Relaxed point defects in LaTa7O19 (P-6c2)

Each is one defect in a periodic cell, named by the atoms that it adds and removes. Nearby atoms may have rearranged, and its site needn't be the most stable one. Unless it was free, the lattice is the bulk crystal's, which may come from another functional.

One interstitial Co atom (CoLa6O114Ta42, charge +1, atomic moments summing to 2 μB), loosely relaxed in r2SCAN:
163
Lattice="9.3643 5.4065 0 0 10.813 0 0 0 20.0286" pbc="T T T"
O 1.611 3.813 1.114
O 5.263 4.908 1.137
O 2.508 7.494 1.141
O 4.724 9.21 1.149
O 8.365 10.264 1.136
O 5.628 12.905 1.095
O 7.86 14.635 1.147
O 8.77 7.488 1.16
O 2.125 10.294 1.157
O 3.125 5.419 2.629
O 6.224 10.778 2.615
O 0.023 10.773 2.693
O 3.925 3.188 2.98
O 1.622 1.838 3.052
Ta 1.938 3.813 3.065
Ta 5.137 5.265 3.086
O 0.792 5.753 3.066
O 6.986 5.926 3.07
Ta 2.232 7.198 3.12
O 4.7 7.204 3.125
Ta 8.473 7.183 3.124
O 0.679 8.349 3.053
O 7.027 8.585 3.085
Ta 5.081 9.14 3.124
Ta 8.207 10.584 3.117
Ta 2.067 10.76 3.114
O 3.935 11.301 3.062
Ta 5.457 12.622 3.057
O 7.733 12.554 3.059
Ta 8.268 14.497 3.118
O 3.076 9.011 3.336
O 6.275 14.427 3.32
O 9.357 8.967 3.392
Co 3.95 2.994 5.004
O 2.135 4.016 5.001
O 4.775 5.028 5.004
O 8.73 6.937 4.999
O 2.461 6.956 5.001
O 5.172 9.498 5
O 1.734 10.616 4.999
O 7.902 10.586 5.002
O 5.535 12.458 5.002
O 8.33 14.829 5.001
O 9.359 8.973 6.607
O 3.08 9.011 6.663
O 6.272 14.428 6.685
O 1.609 1.834 6.947
Ta 1.941 3.81 6.938
Ta 5.146 5.275 6.919
O 0.793 5.759 6.937
O 6.991 5.929 6.929
Ta 2.234 7.199 6.882
O 4.703 7.209 6.876
Ta 8.484 7.188 6.876
O 0.687 8.363 6.948
O 7.03 8.589 6.916
Ta 5.085 9.146 6.877
Ta 8.208 10.59 6.887
Ta 2.061 10.751 6.885
O 3.931 11.298 6.938
Ta 5.45 12.624 6.948
O 7.74 12.557 6.943
Ta 8.266 14.498 6.885
O 3.915 3.175 7.029
O 0.021 10.775 7.311
O 3.128 5.418 7.37
O 6.225 10.783 7.387
O 8.771 7.49 8.842
O 2.125 10.293 8.845
O 1.609 3.816 8.887
O 5.265 4.913 8.866
O 2.511 7.494 8.86
O 4.724 9.214 8.853
O 8.366 10.268 8.866
O 5.629 12.906 8.909
O 7.86 14.637 8.856
La 3.123 5.407 10.031
Ta 3.118 9.002 10.008
Ta 9.352 8.993 10.032
La 0.01 10.803 10.005
La 6.235 10.798 10.029
Ta 6.26 14.42 10.034
O 1.509 9.226 11.147
O 4.119 10.281 11.149
O 0.603 2.083 11.156
O 4.643 3.832 11.153
O 0.991 4.874 11.155
O 7.256 4.887 11.155
O 3.731 7.502 11.154
O 7.744 9.213 11.155
O 6.873 12.914 11.157
O 3.124 5.402 12.656
O 0.004 10.805 12.663
O 6.244 10.81 12.651
Ta 0.884 1.798 13.139
O 2.352 3.138 13.079
Ta 4.252 3.727 13.138
Ta 1.117 5.249 13.14
Ta 7.362 5.262 13.142
O 5.479 5.885 13.08
O 1.541 7.195 13.077
Ta 4.003 7.211 13.137
O 7.786 7.203 13.089
O 5.47 8.552 13.086
Ta 1.125 9.129 13.136
Ta 7.372 9.14 13.143
Ta 4.239 10.656 13.136
O 2.362 11.29 13.077
O 8.591 11.27 13.083
O 4.675 12.608 13.075
Ta 7.121 12.616 13.141
O 8.597 13.94 13.087
O 0.003 3.595 13.372
O 3.121 9.006 13.367
O 6.248 14.419 13.369
O 0.649 1.556 15.016
O 4.161 4.054 15.016
O 1.447 5.174 15.016
O 7.696 5.175 15.016
O 3.763 6.969 15.015
O 1.042 9.458 15.014
O 7.277 9.473 15.016
O 4.561 10.589 15.016
O 6.882 12.375 15.016
O 0.004 3.597 16.66
O 3.122 9.006 16.664
O 6.248 14.418 16.663
Ta 0.883 1.799 16.892
Ta 4.251 3.726 16.894
Ta 1.116 5.253 16.892
Ta 7.363 5.259 16.889
Ta 4.003 7.21 16.893
O 7.787 7.202 16.942
O 5.47 8.552 16.944
Ta 1.128 9.134 16.893
Ta 7.372 9.137 16.889
Ta 4.24 10.656 16.896
O 8.594 11.276 16.948
Ta 7.123 12.618 16.892
O 8.597 13.946 16.943
O 2.354 3.135 16.953
O 5.48 5.884 16.951
O 1.542 7.198 16.954
O 2.36 11.285 16.953
O 4.673 12.607 16.957
O 3.124 5.402 17.374
O 0.004 10.806 17.37
O 6.246 10.81 17.379
O 0.605 2.082 18.875
O 4.644 3.833 18.877
O 0.992 4.875 18.876
O 7.256 4.887 18.877
O 3.733 7.502 18.878
O 1.51 9.229 18.884
O 7.746 9.215 18.875
O 4.119 10.282 18.883
O 6.875 12.914 18.875
La 3.124 5.405 20
Ta 3.118 9.001 20.021
Ta 9.354 8.992 20
La 0.01 10.803 20.026
La 6.236 10.795 20.003
Ta 6.26 14.419 19.998

One interstitial Co atom (CoLa6O114Ta42, charge -1), loosely relaxed in r2SCAN:
163
Lattice="9.3643 5.4065 0 0 10.813 0 0 0 20.0286" pbc="T T T"
Ta 3.127 9.033 0
Ta 9.331 9.059 0.046
La 6.272 10.815 0.042
O 1.62 3.811 1.118
O 5.247 4.876 1.128
O 2.52 7.519 1.124
O 8.725 7.508 1.113
O 2.136 10.327 1.105
O 7.874 14.601 1.084
O 4.745 9.247 1.157
O 8.376 10.329 1.2
O 5.628 12.897 1.164
O 3.12 5.396 2.61
O 9.357 5.427 2.575
O 6.266 10.815 2.749
O 6.923 8.34 2.994
O 0.858 8.65 3.025
O 3.799 11.348 3.024
O 1.504 1.81 3.075
O 3.863 3.2 3.069
Ta 1.921 3.786 3.117
Ta 5.107 5.184 3.119
O 0.861 5.81 3.102
O 7.033 5.77 3.066
Ta 2.307 7.233 3.12
O 4.619 7.153 3.078
Ta 8.5 7.196 3.112
Ta 5.167 9.075 3.124
Ta 1.956 10.627 3.114
Ta 5.232 12.604 3.119
O 7.989 12.655 3.14
Ta 8.221 14.626 3.089
O 3.164 9.034 3.344
O 9.311 9.006 3.307
Ta 8.273 10.735 3.308
O 6.238 14.353 3.336
O 2.055 4.035 5.007
O 4.808 5.147 5.007
O 2.482 7.011 5.006
O 8.669 6.966 5.007
O 5.188 9.404 5.006
O 7.747 10.031 5.007
O 1.69 10.612 5.007
O 5.495 12.386 5.006
Co 8.257 12.918 5.008
O 8.391 14.868 5.006
O 3.164 9.034 6.669
O 9.311 9.007 6.707
Ta 8.275 10.738 6.703
O 6.237 14.354 6.677
O 1.508 1.81 6.94
O 3.864 3.198 6.946
Ta 1.922 3.782 6.897
Ta 5.106 5.184 6.893
O 0.861 5.814 6.912
O 7.034 5.77 6.947
Ta 2.307 7.233 6.893
O 4.618 7.153 6.935
Ta 8.498 7.198 6.901
Ta 5.165 9.078 6.888
Ta 1.957 10.627 6.899
Ta 5.234 12.603 6.893
O 7.989 12.658 6.874
Ta 8.22 14.629 6.923
O 6.92 8.339 7.021
O 0.858 8.653 6.99
O 3.803 11.344 6.988
O 6.269 10.814 7.264
O 3.12 5.395 7.403
O 9.357 5.429 7.438
O 8.377 10.331 8.815
O 5.629 12.897 8.849
O 1.619 3.813 8.896
O 5.248 4.879 8.886
O 2.522 7.52 8.889
O 8.726 7.509 8.9
O 4.746 9.249 8.856
O 2.138 10.33 8.909
O 7.873 14.604 8.93
La 0.005 0.029 10.048
La 3.116 5.41 10.026
Ta 3.127 9.034 10.013
Ta 9.33 9.059 9.968
La 6.269 10.817 9.971
Ta 6.253 14.413 10.017
O 0.59 2.131 11.174
O 4.627 3.828 11.168
O 0.983 4.909 11.16
O 7.227 4.896 11.169
O 3.736 7.519 11.169
O 1.518 9.241 11.172
O 7.74 9.262 11.154
O 4.139 10.3 11.16
O 6.838 12.905 11.162
O 3.118 5.422 12.665
O 9.36 5.418 12.672
O 6.237 10.825 12.673
Ta 0.874 1.827 13.132
O 2.343 3.17 13.093
Ta 4.248 3.751 13.14
Ta 1.112 5.261 13.137
Ta 7.349 5.278 13.143
O 5.466 5.891 13.091
O 1.542 7.214 13.091
Ta 3.991 7.233 13.141
O 7.772 7.221 13.082
O 5.467 8.559 13.094
Ta 1.119 9.143 13.142
Ta 7.364 9.162 13.139
Ta 4.232 10.68 13.139
O 2.357 11.316 13.073
O 8.587 11.296 13.089
O 4.662 12.628 13.095
Ta 7.111 12.628 13.142
O 8.591 13.956 13.083
O 6.245 3.617 13.378
O 3.116 9.029 13.38
O 9.354 9.026 13.382
O 0.642 1.59 15.022
O 4.161 4.082 15.021
O 1.433 5.197 15.021
O 7.682 5.195 15.021
O 3.754 6.988 15.021
O 1.033 9.482 15.021
O 7.27 9.478 15.021
O 4.555 10.604 15.021
O 6.879 12.389 15.021
O 6.246 3.618 16.663
O 3.116 9.03 16.662
O 9.355 9.026 16.661
Ta 0.877 1.828 16.911
O 2.343 3.172 16.948
Ta 4.25 3.754 16.902
Ta 1.113 5.26 16.907
Ta 7.351 5.279 16.9
O 5.466 5.891 16.949
Ta 3.992 7.234 16.902
O 5.468 8.56 16.947
Ta 1.118 9.141 16.901
Ta 7.365 9.162 16.903
Ta 4.233 10.681 16.904
O 4.665 12.629 16.947
Ta 7.11 12.628 16.9
O 1.541 7.213 16.952
O 7.772 7.221 16.961
O 2.36 11.321 16.968
O 8.588 11.296 16.951
O 8.591 13.956 16.958
O 3.119 5.423 17.378
O 9.361 5.419 17.37
O 6.237 10.826 17.37
O 0.592 2.132 18.869
O 4.63 3.831 18.874
O 0.984 4.91 18.883
O 7.228 4.897 18.873
O 3.738 7.519 18.873
O 1.519 9.244 18.869
O 7.743 9.264 18.888
O 4.139 10.302 18.883
O 6.841 12.905 18.88
La 0.004 0.029 19.995
La 3.116 5.41 20.017
Ta 6.255 14.412 20.025

One interstitial Co atom (CoLa6O114Ta42, atomic moments summing to 1.2 μB), loosely relaxed in r2SCAN:
163
Lattice="9.3643 5.4065 0 0 10.813 0 0 0 20.0286" pbc="T T T"
Ta 3.116 8.999 0
La 0.011 10.802 0.002
O 1.619 3.808 1.102
O 5.266 4.913 1.12
O 2.501 7.49 1.126
O 4.731 9.205 1.131
O 2.133 10.3 1.147
O 8.37 10.272 1.119
O 5.624 12.902 1.082
O 7.865 14.629 1.139
O 8.767 7.49 1.154
O 3.125 5.42 2.629
O 6.226 10.778 2.609
O 0.022 10.778 2.693
O 3.928 3.191 2.975
O 1.633 1.842 3.051
Ta 1.936 3.819 3.063
Ta 5.132 5.266 3.086
O 0.792 5.754 3.057
O 6.986 5.924 3.072
Ta 2.23 7.201 3.119
O 4.696 7.207 3.112
Ta 8.463 7.184 3.123
O 0.677 8.355 3.05
O 7.021 8.585 3.084
Ta 5.076 9.145 3.12
Ta 8.206 10.585 3.115
Ta 2.069 10.768 3.114
O 3.942 11.297 3.065
Ta 5.465 12.623 3.057
O 7.728 12.559 3.058
Ta 8.265 14.502 3.114
O 3.073 9.01 3.322
O 6.272 14.432 3.309
O 9.357 8.967 3.379
Co 3.942 3.011 5.003
O 2.126 4.012 5.001
O 4.779 5.042 5.003
O 8.727 6.946 5
O 2.45 6.956 5.001
O 5.178 9.47 5
O 1.754 10.62 5
O 7.927 10.609 5.001
O 5.525 12.456 5.002
O 8.326 14.818 5.001
O 9.358 8.972 6.622
O 6.27 3.62 6.696
O 3.076 9.01 6.679
O 1.622 1.84 6.949
Ta 1.939 3.817 6.938
Ta 5.137 5.273 6.918
O 0.792 5.758 6.946
O 6.99 5.925 6.927
Ta 2.23 7.201 6.882
O 4.699 7.21 6.89
Ta 8.471 7.188 6.877
O 7.024 8.586 6.919
Ta 5.079 9.149 6.881
Ta 8.207 10.59 6.888
Ta 2.065 10.761 6.886
O 3.939 11.295 6.936
Ta 5.459 12.625 6.946
O 7.733 12.562 6.945
Ta 8.263 14.504 6.887
O 3.921 3.183 7.032
O 0.682 8.365 6.952
O 0.021 10.78 7.312
O 3.127 5.42 7.371
O 6.227 10.782 7.393
O 8.767 7.491 8.849
O 1.617 3.811 8.899
O 5.268 4.917 8.883
O 2.503 7.49 8.875
O 4.73 9.207 8.87
O 2.134 10.3 8.855
O 8.371 10.276 8.885
O 5.625 12.903 8.921
O 7.864 14.631 8.864
La 3.123 5.407 10.029
Ta 3.116 8.999 10.002
Ta 9.353 8.997 10.024
La 0.011 10.802 10.001
La 6.237 10.799 10.027
Ta 6.254 14.42 10.027
O 0.603 2.08 11.16
O 4.639 3.826 11.159
O 0.992 4.876 11.162
O 7.257 4.886 11.159
O 3.734 7.5 11.16
O 1.507 9.225 11.151
O 7.744 9.208 11.16
O 4.117 10.281 11.155
O 6.875 12.913 11.163
O 3.125 5.4 12.66
O 0.004 10.804 12.664
O 6.245 10.808 12.654
Ta 0.882 1.797 13.137
O 2.353 3.134 13.081
Ta 4.251 3.725 13.137
Ta 1.117 5.249 13.139
Ta 7.362 5.258 13.141
O 5.48 5.882 13.081
O 1.54 7.194 13.08
Ta 4.003 7.209 13.136
O 7.786 7.2 13.092
O 5.471 8.549 13.089
Ta 1.126 9.129 13.135
Ta 7.372 9.138 13.141
Ta 4.239 10.655 13.134
O 2.361 11.288 13.079
O 8.592 11.27 13.086
O 4.673 12.606 13.078
Ta 7.121 12.615 13.138
O 8.598 13.94 13.09
O 0.004 3.594 13.373
O 3.121 9.004 13.369
O 6.247 14.417 13.371
O 0.647 1.556 15.016
O 4.161 4.055 15.016
O 1.448 5.169 15.017
O 7.696 5.172 15.016
O 3.761 6.967 15.016
O 1.043 9.46 15.015
O 7.28 9.472 15.016
O 4.562 10.584 15.015
O 6.879 12.374 15.016
O 0.004 3.596 16.659
O 3.123 9.004 16.661
O 6.247 14.416 16.66
Ta 0.881 1.798 16.895
O 2.354 3.131 16.95
Ta 4.25 3.724 16.895
Ta 1.116 5.253 16.894
Ta 7.363 5.255 16.891
O 5.481 5.882 16.949
Ta 4.003 7.208 16.895
O 7.787 7.2 16.938
O 5.471 8.549 16.941
Ta 1.129 9.134 16.895
Ta 7.372 9.136 16.891
Ta 4.24 10.655 16.897
O 8.595 11.276 16.944
Ta 7.123 12.616 16.894
O 8.597 13.946 16.939
O 1.542 7.197 16.951
O 2.359 11.283 16.951
O 4.672 12.605 16.953
O 3.125 5.4 17.371
O 0.004 10.806 17.368
O 6.246 10.808 17.375
O 0.604 2.08 18.872
O 4.64 3.827 18.872
O 0.993 4.877 18.87
O 7.257 4.886 18.874
O 3.737 7.5 18.872
O 1.508 9.228 18.88
O 7.746 9.211 18.869
O 4.118 10.282 18.876
O 6.877 12.913 18.868
La 3.123 5.407 20.002
Ta 9.355 8.997 20.008
La 6.241 10.798 20.004
Ta 6.255 14.42 20.005

One interstitial Co atom (CoLa6O114Ta42, charge +2, atomic moments summing to 1 μB), loosely relaxed in r2SCAN:
163
Lattice="9.3643 5.4065 0 0 10.813 0 0 0 20.0286" pbc="T T T"
O 1.631 3.798 1.113
O 5.248 4.892 1.149
O 2.515 7.493 1.146
O 8.376 10.257 1.146
O 5.587 12.911 1.099
O 7.856 14.628 1.146
O 8.788 7.494 1.172
O 4.725 9.212 1.153
O 2.128 10.294 1.163
O 3.129 5.411 2.634
O 6.229 10.771 2.609
O 0.032 10.765 2.697
O 1.617 1.846 3.04
Ta 1.91 3.825 3.037
Ta 5.495 12.607 3.021
O 3.918 3.166 3.098
Ta 5.149 5.275 3.085
O 0.798 5.732 3.073
O 6.996 5.923 3.066
Ta 2.234 7.199 3.119
O 4.708 7.206 3.131
Ta 8.482 7.179 3.127
O 0.664 8.321 3.056
O 7.035 8.585 3.089
Ta 5.078 9.136 3.125
Ta 8.206 10.574 3.119
Ta 2.083 10.775 3.114
O 3.952 11.304 3.052
O 7.71 12.547 3.063
Ta 8.271 14.502 3.115
O 3.072 9.011 3.342
O 6.275 14.423 3.298
O 9.363 8.968 3.444
Co 3.929 3.045 5.003
O 2.246 3.949 5.002
O 4.791 5.022 5.003
O 2.467 6.948 5.001
O 8.738 6.918 5
O 5.174 9.516 5.001
O 1.75 10.634 5.001
O 7.874 10.598 5.001
O 5.418 12.573 5.002
O 8.316 14.826 5.002
O 0 3.566 6.554
O 3.075 9.011 6.66
O 6.273 14.424 6.706
O 3.912 3.159 6.907
Ta 5.154 5.281 6.919
O 0.798 5.737 6.93
O 7 5.924 6.933
Ta 2.234 7.2 6.883
O 4.71 7.208 6.87
Ta 8.489 7.183 6.875
O 0.668 8.329 6.947
O 7.038 8.587 6.912
Ta 5.081 9.139 6.877
Ta 8.207 10.578 6.884
Ta 2.08 10.771 6.888
O 3.949 11.304 6.95
O 7.713 12.55 6.939
Ta 8.27 14.504 6.888
O 1.608 1.845 6.96
Ta 1.911 3.825 6.967
Ta 5.49 12.609 6.983
O 0.032 10.767 7.307
O 3.131 5.412 7.365
O 6.229 10.774 7.393
O 8.788 7.495 8.831
O 4.725 9.215 8.849
O 2.129 10.295 8.841
O 1.63 3.801 8.889
O 5.251 4.896 8.854
O 2.517 7.494 8.856
O 8.377 10.26 8.857
O 5.587 12.912 8.904
O 7.855 14.63 8.857
La 3.125 5.419 10.045
Ta 3.117 9.004 10.014
Ta 9.346 8.99 10.049
La 0.015 10.798 10.006
La 6.235 10.789 10.039
Ta 6.262 3.618 10.053
O 0.99 4.875 11.149
O 7.248 4.899 11.149
O 1.509 9.228 11.145
O 7.74 9.205 11.149
O 4.12 10.282 11.147
O 6.868 12.914 11.144
O 0.601 2.079 11.154
O 4.642 3.839 11.154
O 3.732 7.506 11.154
O 6.244 10.811 12.647
O 3.122 5.404 12.657
O 0.002 10.805 12.662
Ta 0.884 1.797 13.141
O 2.351 3.14 13.079
Ta 4.249 3.728 13.14
Ta 1.115 5.25 13.141
Ta 7.361 5.266 13.146
O 5.478 5.885 13.082
O 1.538 7.196 13.077
Ta 4.002 7.213 13.14
O 7.784 7.205 13.092
O 5.469 8.556 13.089
Ta 1.122 9.128 13.137
Ta 7.371 9.142 13.147
Ta 4.238 10.657 13.138
O 2.362 11.291 13.078
O 8.587 11.269 13.08
O 4.678 12.61 13.076
Ta 7.118 12.617 13.141
O 8.593 13.941 13.081
O 0.002 3.595 13.366
O 6.248 3.608 13.364
O 3.118 9.008 13.366
O 0.648 1.557 15.015
O 4.16 4.055 15.015
O 1.439 5.178 15.016
O 7.694 5.177 15.015
O 3.761 6.969 15.015
O 1.035 9.454 15.014
O 7.276 9.476 15.016
O 4.562 10.594 15.015
O 6.89 12.379 15.016
O 0.002 3.597 16.665
O 6.247 3.607 16.668
O 3.12 9.008 16.664
Ta 0.884 1.798 16.889
Ta 4.248 3.727 16.89
Ta 1.115 5.254 16.891
Ta 7.362 5.263 16.885
O 5.479 5.885 16.948
Ta 4.002 7.212 16.89
O 7.785 7.204 16.939
O 5.469 8.555 16.941
Ta 1.125 9.133 16.892
Ta 7.37 9.139 16.884
Ta 4.239 10.657 16.893
Ta 7.121 12.618 16.891
O 8.592 13.947 16.949
O 2.352 3.136 16.952
O 1.539 7.199 16.954
O 2.36 11.286 16.951
O 8.591 11.275 16.951
O 4.676 12.609 16.956
O 3.122 5.404 17.373
O 0.002 10.807 17.37
O 6.246 10.811 17.384
O 0.604 2.08 18.877
O 4.645 3.84 18.876
O 0.99 4.877 18.882
O 7.249 4.901 18.883
O 3.735 7.506 18.877
O 1.511 9.231 18.886
O 7.742 9.207 18.881
O 4.121 10.283 18.885
O 6.87 12.914 18.887
Ta 6.264 3.618 19.979
La 3.124 5.418 19.985
Ta 3.117 9.003 20.017
Ta 9.348 8.991 19.982
La 0.016 10.799 20.025
La 6.238 10.787 19.993

One interstitial Co atom (CoLa6O114Ta42, charge +4, atomic moments summing to 2.8 μB), loosely relaxed in r2SCAN:
163
Lattice="9.3643 5.4065 0 0 10.813 0 0 0 20.0286" pbc="T T T"
O 1.657 3.772 1.09
O 5.253 4.932 1.143
O 5.502 12.935 1.111
O 2.528 7.48 1.171
O 8.808 7.495 1.181
O 4.728 9.2 1.169
O 8.391 10.245 1.153
O 2.14 10.288 1.177
O 7.839 14.617 1.153
O 6.24 10.756 2.579
O 3.153 5.4 2.685
O 0.06 10.739 2.712
O 1.569 1.85 3.028
Ta 1.87 3.846 2.964
Ta 5.219 5.343 3.013
Ta 5.546 12.581 2.96
O 0.797 5.703 3.05
O 7.059 5.905 3.067
Ta 2.197 7.203 3.119
Ta 8.559 7.18 3.129
O 0.62 8.277 3.073
O 7.077 8.601 3.105
Ta 5.091 9.14 3.128
Ta 8.197 10.546 3.117
Ta 2.114 10.779 3.111
O 3.978 11.31 3.054
O 7.658 12.543 3.087
Ta 8.252 14.52 3.112
O 3.854 3.108 3.199
O 4.79 7.219 3.167
O 6.238 3.614 3.264
O 3.076 8.996 3.346
O 0.012 3.572 3.511
Co 3.964 3.253 5.001
O 2.268 3.878 5
O 4.799 4.971 5
O 2.463 6.928 5
O 8.765 6.887 5
O 5.184 9.557 5
O 7.862 10.631 4.999
O 1.792 10.653 5
O 5.233 12.735 5
O 8.265 14.82 5
O 0.012 3.573 6.489
O 6.238 3.615 6.735
O 3.076 8.997 6.654
O 3.855 3.109 6.802
O 4.788 7.219 6.831
O 0.797 5.704 6.947
O 7.058 5.907 6.93
Ta 2.199 7.204 6.881
Ta 8.558 7.181 6.871
O 0.621 8.278 6.927
O 7.077 8.601 6.892
Ta 5.09 9.141 6.872
Ta 8.197 10.547 6.881
Ta 2.113 10.781 6.891
O 3.978 11.31 6.946
O 7.658 12.543 6.91
Ta 8.253 14.52 6.889
O 1.57 1.851 6.971
Ta 1.87 3.848 7.036
Ta 5.219 5.343 6.988
Ta 5.546 12.581 7.04
O 3.153 5.401 7.315
O 0.059 10.74 7.288
O 6.241 10.757 7.419
O 2.529 7.481 8.829
O 8.808 7.495 8.818
O 4.727 9.202 8.83
O 8.391 10.248 8.848
O 2.14 10.29 8.824
O 7.838 14.619 8.847
O 1.656 3.774 8.91
O 5.255 4.935 8.857
O 5.503 12.936 8.888
Ta 3.118 9 10.018
La 0.031 10.792 10.011
Ta 6.274 3.625 10.094
La 3.113 5.432 10.08
Ta 9.326 8.978 10.079
La 6.227 10.763 10.054
O 4.64 3.846 11.141
O 0.976 4.869 11.14
O 7.248 4.913 11.141
O 3.729 7.505 11.148
O 1.507 9.217 11.134
O 7.719 9.181 11.137
O 4.116 10.276 11.132
O 6.865 12.906 11.11
O 0.596 2.067 11.156
O 6.237 10.805 12.624
O 3.115 5.404 12.651
O 0.001 10.797 12.665
Ta 0.905 1.786 13.145
O 2.352 3.149 13.076
Ta 4.253 3.736 13.143
Ta 1.107 5.234 13.145
O 5.463 5.876 13.08
O 1.524 7.178 13.07
Ta 3.994 7.218 13.146
O 7.754 7.207 13.094
O 5.454 8.565 13.09
Ta 1.098 9.097 13.137
Ta 4.236 10.65 13.139
O 8.564 11.237 13.074
O 2.385 11.317 13.068
O 4.706 12.612 13.069
Ta 7.096 12.608 13.143
O 8.585 13.909 13.059
Ta 7.357 5.283 13.153
Ta 7.367 9.147 13.154
O 6.253 3.611 13.345
O 3.101 9.009 13.356
O 9.361 8.984 13.361
O 0.647 1.545 15.014
O 4.165 4.054 15.015
O 1.432 5.169 15.016
O 7.695 5.166 15.014
O 3.747 6.968 15.016
O 1.02 9.43 15.014
O 7.262 9.483 15.014
O 4.559 10.595 15.014
O 6.893 12.377 15.015
O -0.001 3.582 16.668
O 6.25 3.611 16.685
O 3.104 9.006 16.673
Ta 0.899 1.787 16.882
Ta 4.249 3.732 16.887
Ta 1.107 5.24 16.886
Ta 7.36 5.278 16.875
O 5.47 5.881 16.948
Ta 4.002 7.216 16.884
O 7.765 7.206 16.932
O 5.459 8.564 16.939
Ta 1.103 9.102 16.891
Ta 7.37 9.146 16.874
Ta 4.235 10.649 16.89
Ta 7.097 12.609 16.887
O 2.353 3.143 16.954
O 1.519 7.182 16.961
O 8.565 11.24 16.955
O 2.381 11.31 16.958
O 4.703 12.61 16.962
O 8.582 13.918 16.967
O 3.116 5.405 17.377
O 0.002 10.797 17.367
O 6.237 10.805 17.403
O 0.598 2.066 18.874
O 4.641 3.848 18.888
O 0.977 4.871 18.889
O 7.248 4.914 18.889
O 3.733 7.505 18.882
O 1.509 9.22 18.895
O 7.722 9.182 18.89
O 4.118 10.277 18.898
O 6.867 12.906 18.919
Ta 6.277 3.626 19.934
La 3.113 5.432 19.949
Ta 9.327 8.978 19.949
Ta 3.119 8.999 20.01
La 0.031 10.79 20.018
La 6.232 10.76 19.973

One interstitial B atom (BLa6O114Ta42, charge +3), loosely relaxed in r2SCAN:
163
Lattice="9.3643 5.4065 0 0 10.813 0 0 0 20.0286" pbc="T T T"
La 3.11 5.436 0.003
O 5.257 4.904 1.134
O 7.91 14.454 1.145
O 1.602 3.866 1.18
O 2.495 7.522 1.185
O 8.778 7.521 1.153
O 4.732 9.262 1.184
O 2.143 10.314 1.177
O 8.356 10.304 1.171
O 5.572 12.877 1.151
O 0.027 0.023 2.607
O 3.133 5.465 2.709
O 6.236 10.854 2.687
O 7.091 8.587 3.044
Ta 5.272 12.646 3.038
Ta 8.189 14.719 2.997
O 1.519 1.81 3.108
O 3.844 3.138 3.088
Ta 1.986 3.787 3.133
Ta 5.137 5.277 3.112
O 7.127 5.77 3.09
O 0.714 5.876 3.054
Ta 2.116 7.248 3.13
O 4.913 7.195 3.093
Ta 8.58 7.24 3.124
O 0.7 8.601 3.1
Ta 5.156 9.104 3.13
Ta 8.213 10.581 3.149
Ta 2.022 10.653 3.142
O 6.227 14.397 3.14
O 3.854 11.342 3.228
O 0.023 3.611 3.448
O 3.142 8.983 3.353
O 7.866 12.587 3.647
O 2.111 4.133 5.006
O 4.918 5.097 5.007
O 8.707 6.908 5.007
O 2.422 7.01 5.007
O 5.221 9.474 5.006
O 7.84 10.403 5.007
O 1.595 10.527 5.007
O 5.937 12.678 5.006
B 7.414 13.016 5.006
O 7.906 14.436 5.006
O 7.865 12.587 6.367
O 0.023 3.611 6.565
O 3.141 8.984 6.66
O 3.855 11.343 6.784
O 1.521 1.811 6.905
O 3.844 3.138 6.927
Ta 1.986 3.788 6.88
Ta 5.136 5.279 6.902
O 7.127 5.771 6.923
Ta 2.115 7.249 6.883
O 4.913 7.197 6.92
Ta 8.579 7.24 6.89
O 0.698 8.599 6.914
Ta 5.155 9.107 6.883
Ta 8.213 10.581 6.864
Ta 2.023 10.656 6.872
O 6.227 14.398 6.872
O 0.715 5.875 6.957
O 7.091 8.588 6.971
Ta 5.273 12.647 6.974
Ta 8.189 14.72 7.016
O 3.133 5.466 7.306
O 6.236 10.854 7.326
O 0.028 0.023 7.406
O 1.601 3.868 8.834
O 2.497 7.523 8.827
O 4.73 9.264 8.829
O 2.144 10.317 8.837
O 8.358 10.306 8.843
O 5.258 4.906 8.88
O 8.78 7.522 8.86
O 5.574 12.878 8.862
O 7.909 14.455 8.868
Ta 0.006 3.622 10.03
La 3.109 5.437 10.013
Ta 3.128 9.018 10.017
La 6.246 10.783 10.045
La 0.041 0.03 10.056
Ta 6.201 3.608 10.083
O 0.626 2.113 11.15
O 4.603 3.798 11.141
O 7.24 4.881 11.104
O 3.731 7.512 11.137
O 1.52 9.244 11.139
O 6.827 12.901 11.148
O 1.004 4.896 11.151
O 7.763 9.234 11.154
O 4.123 10.286 11.151
O 9.362 5.41 12.639
O 3.124 5.408 12.653
O 6.244 10.81 12.668
Ta 0.865 1.815 13.148
O 2.344 3.14 13.098
Ta 7.365 5.242 13.145
Ta 1.115 5.273 13.146
O 5.484 5.872 13.058
O 1.545 7.216 13.077
Ta 4.007 7.211 13.141
O 7.805 7.195 13.079
O 5.48 8.531 13.076
Ta 7.365 9.127 13.147
Ta 1.137 9.15 13.142
Ta 4.231 10.67 13.147
O 2.336 11.274 13.082
O 8.605 11.314 13.08
O 4.649 12.612 13.088
Ta 7.125 12.618 13.146
O 8.579 13.984 13.075
Ta 4.231 3.73 13.154
O 6.234 3.602 13.346
O 3.129 9.009 13.37
O 9.363 9.024 13.372
O 0.632 1.561 15.021
O 4.163 4.069 15.021
O 1.447 5.198 15.021
O 7.662 5.19 15.021
O 3.793 6.971 15.021
O 1.028 9.463 15.021
O 7.278 9.463 15.021
O 4.563 10.588 15.021
O 6.885 12.396 15.021
O -0.001 3.618 16.671
O 6.234 3.603 16.697
O 3.13 9.009 16.672
Ta 0.865 1.816 16.894
O 2.345 3.141 16.944
Ta 4.231 3.73 16.888
Ta 7.365 5.242 16.897
Ta 1.116 5.273 16.897
Ta 4.008 7.211 16.902
Ta 7.366 9.128 16.895
Ta 1.138 9.151 16.899
Ta 4.231 10.671 16.896
Ta 7.126 12.618 16.896
O 5.484 5.873 16.984
O 1.545 7.217 16.966
O 7.805 7.196 16.964
O 5.481 8.532 16.966
O 2.337 11.275 16.959
O 8.606 11.315 16.961
O 4.649 12.612 16.956
O 8.579 13.985 16.967
O 3.125 5.409 17.389
O 9.362 5.41 17.403
O 6.245 10.81 17.374
O 0.627 2.114 18.893
O 4.605 3.801 18.9
O 1.005 4.897 18.892
O 7.24 4.882 18.938
O 3.733 7.512 18.906
O 1.522 9.246 18.902
O 7.764 9.236 18.888
O 4.123 10.287 18.892
O 6.828 12.901 18.895
La 0.043 0.029 19.987
Ta 0.006 3.622 20.013
Ta 6.202 3.608 19.959
Ta 3.129 9.017 20.025
La 6.246 10.782 19.996
